Relaxed structures: I4/mmm TaNi2(001) on Cmcm SnSe(010)

2 cells of TaNi2(001) on 1 of SnSe(010), with [110] along [001]; the film is strained by −4.0% and −4.6% in the plane and +3.7% along its normal. The learned potential PET-MAD placed the film on the substrate, for up to three pairs of terminations. DFT then relaxed up to 6 Å on each side of the interface, with the rest of the substrate held and the rest of the film rigid, and the same atoms of each slab alone.

The interface (12 Ni, 8 Se, 8 Sn and 6 Ta atoms), relaxed in r2SCAN+rVV10:
34
Lattice="4.2284 0 0 0 4.2553 0 0 0 48" pbc="T T F"
Sn 0.921 4.089 7.24
Se 3.192 2.057 7.486
Se 1.073 4.179 9.941
Sn 3.019 1.94 10.189
Sn 1.057 2.128 13.177
Se 3.171 0 13.424
Se 1.057 2.128 15.883
Sn 3.171 0 16.129
Sn 1.057 0 19.046
Se 3.171 2.128 19.292
Se 1.057 0 21.752
Sn 3.171 2.128 21.998
Sn 1.056 2.659 24.867
Se 3.164 0.224 25.225
Se 1.095 2.393 27.798
Sn 3.424 0.507 27.982
Ni 4.144 3.237 29.931
Ni 1.916 1.199 29.951
Ta 4.047 1.124 31.388
Ta 1.978 3.292 31.39
Ni 1.928 1.173 32.782
Ni 4.103 3.251 32.779
Ni 4.052 1.133 34.052
Ni 1.981 3.293 34.051
Ta 1.96 1.15 35.467
Ta 4.074 3.278 35.467
Ni 4.074 1.151 36.825
Ni 1.96 3.278 36.825
Ni 1.958 1.15 38.118
Ni 4.072 3.278 38.118
Ta 4.068 1.145 39.559
Ta 1.954 3.273 39.559
Ni 1.953 1.146 40.913
Ni 4.067 3.274 40.913

The strained slab of I4/mmm TaNi2(001) alone (12 Ni and 6 Ta atoms), relaxed in r2SCAN+rVV10:
18
Lattice="4.2284 0 0 0 4.2553 0 0 0 24" pbc="T T F"
Ni 2.047 1.427 6.531
Ni 4.162 3.56 6.531
Ta 4.161 1.43 7.908
Ta 2.047 3.558 7.909
Ni 2.048 1.434 9.321
Ni 4.161 3.554 9.321
Ni 4.162 1.427 10.595
Ni 2.047 3.562 10.595
Ta 2.047 1.431 12.001
Ta 4.162 3.558 12.001
Ni 4.161 1.431 13.358
Ni 2.047 3.559 13.358
Ni 2.045 1.431 14.652
Ni 4.159 3.558 14.652
Ta 4.156 1.426 16.093
Ta 2.041 3.553 16.093
Ni 2.041 1.427 17.447
Ni 4.155 3.554 17.447
